Zn3CdTa2N6 (C2)

Zn3CdTa2N6 was built from Mg2TaN3 (C2/m; itself a constructed crystal) by replacing Mg by Cd, then replacing 75% of the Cd by Zn in an ordered pattern.

How was it computed?
We optimised the atoms and lattice with plane-wave PBEsol in our DFT code, keeping the symmetry. We then ran the hybrid HSE06 (VASP) on the result. For comparison we relaxed it with the machine-learned potential PET-OMAD-S.

Computing times, on virtual CPUs of a shared AMD EPYC server
Method | k-points | One run
PBEsol (our DFT code) | 6×6×5 | 54 s on 1 CPU
DD-r2SCANH (our DFT code) | 3×3×3 | 88 s on 1 CPU
HSE06 (VASP) | 3×3×3 | not given
PET-OMAD-S | n/a | under 1 s on 1 CPU
One run is the wall time to compute the 12-atom cell from scratch, at fixed geometry with those k-points, plus any analysis of its bands, orbitals and charges, which differs between methods. One run of DD-r2SCANH (our DFT code) leaves out the run for its permittivity. Semilocal runs correct the energies, forces and stresses of HSE06 (VASP) for a coarse k-mesh, and a single run's time leaves them out.

The cell's proportions changed by 31% as it relaxed. The HSE06 k-mesh is coarse, which can put its gap about 0.05 eV off.

Where are the atoms?
The crystal is monoclinic (C2). Its primitive cell in POSCAR format:
Zn3CdTa2N6
1.0
2.5673 -5.3245 0.3047
2.5673 5.3245 0.3047
-1.1514 0 5.0842
N Zn Cd Ta
6 3 1 2
Direct
0.2214 0.1744 0.7141
0.8256 0.7786 0.2859
0.1224 0.4112 0.2494
0.9492 0.5171 0.7169
0.5888 0.8776 0.7506
0.4829 0.0508 0.2831
0.9475 0.0525 0
0.4619 0.5381 0.5
0.3036 0.6964 0
0.6202 0.3798 0
0.8308 0.1692 0.5
0.1457 0.8543 0.5

What does the calculation predict?
Band gap (eV): PBEsol gives 1.44, HSE06 gives 2.52
Formation energy (eV/atom): PBEsol gives −0.398, PET-OMAD-S gives −0.435
Volume per atom (Å³): PBEsol gives 11.89, PET-OMAD-S gives 11.91
Mean static permittivity: PBEsol gives 24.2
Bulk modulus (GPa): PBEsol gives 114, PET-OMAD-S gives 96

In PBEsol the gap is indirect; the valence edge is mainly N p. r2SCAN in our DFT code has no result, as its relaxation didn't settle in 14 steps.

What is known of its stability?
At 0 K, PBEsol finds no imaginary vibration at the zone centre.